Relaxed structures: monolayer BiOBr on TaS2

The learned potential PET-MAD placed the sheet on the contact. DFT then relaxed the sheet and the contact's outer planes.

The sheet on a slab of the contact (Bi24Br24O24S76Ta38), relaxed in r2SCAN+rVV10:
186
Lattice="3.8985 7.7969 0 -19.4923 7.7969 0 0 0 32.5148" pbc="T T F"
S -0.752 1.778 7.147
S -6.497 2.599 7.147
S -3.42 3.83 7.147
S -9.165 4.651 7.147
S -0.342 5.061 7.147
S -6.087 5.882 7.147
S 2.736 6.292 7.147
S -11.832 6.703 7.147
S -3.009 7.113 7.147
S -17.577 7.523 7.147
S -8.755 7.934 7.147
S 0.068 8.344 7.147
S -14.5 8.754 7.147
S -5.677 9.165 7.147
S -11.422 9.986 7.147
S -17.167 10.806 7.147
S -8.344 11.217 7.147
S -14.089 12.037 7.147
S -11.011 13.268 7.147
Ta -4.582 2.325 8.702
Ta -1.505 3.556 8.702
Ta -7.25 4.377 8.702
Ta 1.573 4.788 8.702
Ta -12.995 5.198 8.702
Ta -4.172 5.608 8.702
Ta -9.917 6.429 8.702
Ta -1.094 6.839 8.702
Ta -15.662 7.25 8.702
Ta -6.839 7.66 8.702
Ta 1.983 8.07 8.702
Ta -12.585 8.481 8.702
Ta -3.762 8.891 8.702
Ta -18.33 9.302 8.702
Ta -9.507 9.712 8.702
Ta -15.252 10.533 8.702
Ta -6.429 10.943 8.702
Ta -12.174 11.764 8.702
Ta -14.841 13.816 8.702
S -0.752 1.778 10.25
S -6.497 2.599 10.25
S -3.42 3.83 10.25
S -9.165 4.651 10.25
S -0.342 5.061 10.25
S -6.087 5.882 10.25
S 2.736 6.292 10.25
S -11.832 6.703 10.25
S -3.009 7.113 10.25
S -17.577 7.523 10.25
S -8.755 7.934 10.25
S 0.068 8.344 10.25
S -14.5 8.754 10.25
S -5.677 9.165 10.25
S -11.422 9.986 10.25
S -17.167 10.806 10.25
S -8.344 11.217 10.25
S -14.089 12.037 10.25
S -11.011 13.268 10.25
S 0.002 0.024 13.225
S -2.636 2.064 13.23
S -5.299 4.098 13.222
S -7.994 6.189 13.204
S -4.895 7.423 13.212
S -1.815 8.655 13.229
S -13.324 10.289 13.212
S -10.232 11.507 13.214
S -12.91 13.542 13.228
S 0.457 3.33 13.291
S -11.055 4.988 13.259
S -2.211 5.352 13.287
S 0.841 6.599 13.27
S -13.718 7.004 13.273
S -10.63 8.226 13.261
S -16.401 9.079 13.254
S -7.562 9.452 13.261
S -4.502 10.712 13.251
S -15.974 12.347 13.258
Ta -4.51 2.349 14.793
Ta -1.491 3.519 14.817
Ta -7.196 4.481 14.763
Ta 1.633 4.866 14.818
Ta -4.194 5.641 14.775
Ta -9.848 6.468 14.81
Ta -1.065 6.911 14.809
Ta -15.693 7.27 14.778
Ta -6.801 7.633 14.781
Ta 2.032 8.134 14.819
Ta -12.534 8.569 14.781
Ta -3.717 8.912 14.758
Ta -18.344 9.271 14.806
Ta -9.48 9.787 14.809
Ta -15.204 10.572 14.786
Ta -6.452 10.99 14.797
Ta -12.118 11.767 14.775
Ta -9.079 12.956 14.799
Ta -14.795 13.908 14.797
S 0.459 3.325 16.343
S -5.31 4.117 16.329
S -2.236 5.359 16.324
S -13.731 7.014 16.288
S -4.884 7.434 16.318
S -16.383 9.069 16.333
S -7.549 9.44 16.346
S -13.322 10.287 16.339
S -4.477 10.708 16.283
S -12.896 13.532 16.336
S -2.658 2.066 16.398
S -11.057 4.981 16.364
S -7.966 6.172 16.371
S 0.83 6.599 16.368
S -19.474 7.815 16.396
S -10.647 8.229 16.353
S -1.842 8.672 16.352
S -10.254 11.516 16.378
S -15.953 12.34 16.35
Br -5.165 3.012 19.691
Br -1.26 3.041 19.67
Br -12.916 6.943 19.707
Br -9.064 6.942 19.701
Br -5.179 6.911 19.713
Br -1.263 6.933 19.672
Br 2.637 6.928 19.669
Br -16.838 6.963 19.68
Br -16.848 10.836 19.664
Br -9.033 10.834 19.697
Br -5.181 10.832 19.715
Br -12.92 10.864 19.709
Bi 0.692 4.988 21.25
Bi -11 4.988 21.289
Bi -7.109 4.989 21.289
Bi -3.208 4.984 21.267
Bi -18.795 8.889 21.252
Bi -14.896 8.887 21.271
Bi -10.993 8.882 21.287
Bi -7.108 8.89 21.291
Bi -3.207 8.885 21.279
Bi 0.688 8.884 21.256
Bi -14.897 12.788 21.261
Bi -10.993 12.783 21.281
O -1.256 1.088 22.505
O -7.106 3.029 22.533
O -3.208 3.032 22.515
O 0.695 3.039 22.506
O -9.053 4.987 22.546
O -5.157 4.979 22.528
O -1.258 4.984 22.509
O -14.896 6.947 22.525
O -10.997 6.942 22.543
O -7.108 6.93 22.541
O -3.207 6.929 22.523
O 0.691 6.933 22.508
O -16.846 8.892 22.509
O -12.947 8.892 22.531
O -9.051 8.887 22.547
O -5.156 8.881 22.539
O -1.258 8.879 22.518
O -14.897 10.843 22.515
O -10.995 10.845 22.535
O -7.105 10.833 22.545
O -16.848 12.786 22.504
O -12.947 12.793 22.52
O -9.049 12.788 22.542
O -14.898 14.738 22.509
Bi -5.151 3.031 23.776
Bi -1.254 3.033 23.759
Bi -16.851 6.943 23.768
Bi -12.951 6.946 23.787
Bi -9.051 6.935 23.797
Bi -5.152 6.93 23.784
Bi -1.253 6.928 23.767
Bi 2.642 6.939 23.757
Bi -16.851 10.842 23.761
Bi -12.952 10.843 23.776
Bi -9.052 10.841 23.795
Bi -5.153 10.829 23.792
Br -11.003 4.99 25.383
Br -7.095 4.978 25.378
Br -3.197 4.976 25.362
Br 0.696 4.985 25.353
Br -18.801 8.889 25.352
Br -14.907 8.9 25.363
Br -11.009 8.895 25.38
Br -7.098 8.881 25.382
Br -3.198 8.873 25.37
Br 0.699 8.878 25.356
Br -14.904 12.793 25.356
Br -11.01 12.799 25.372
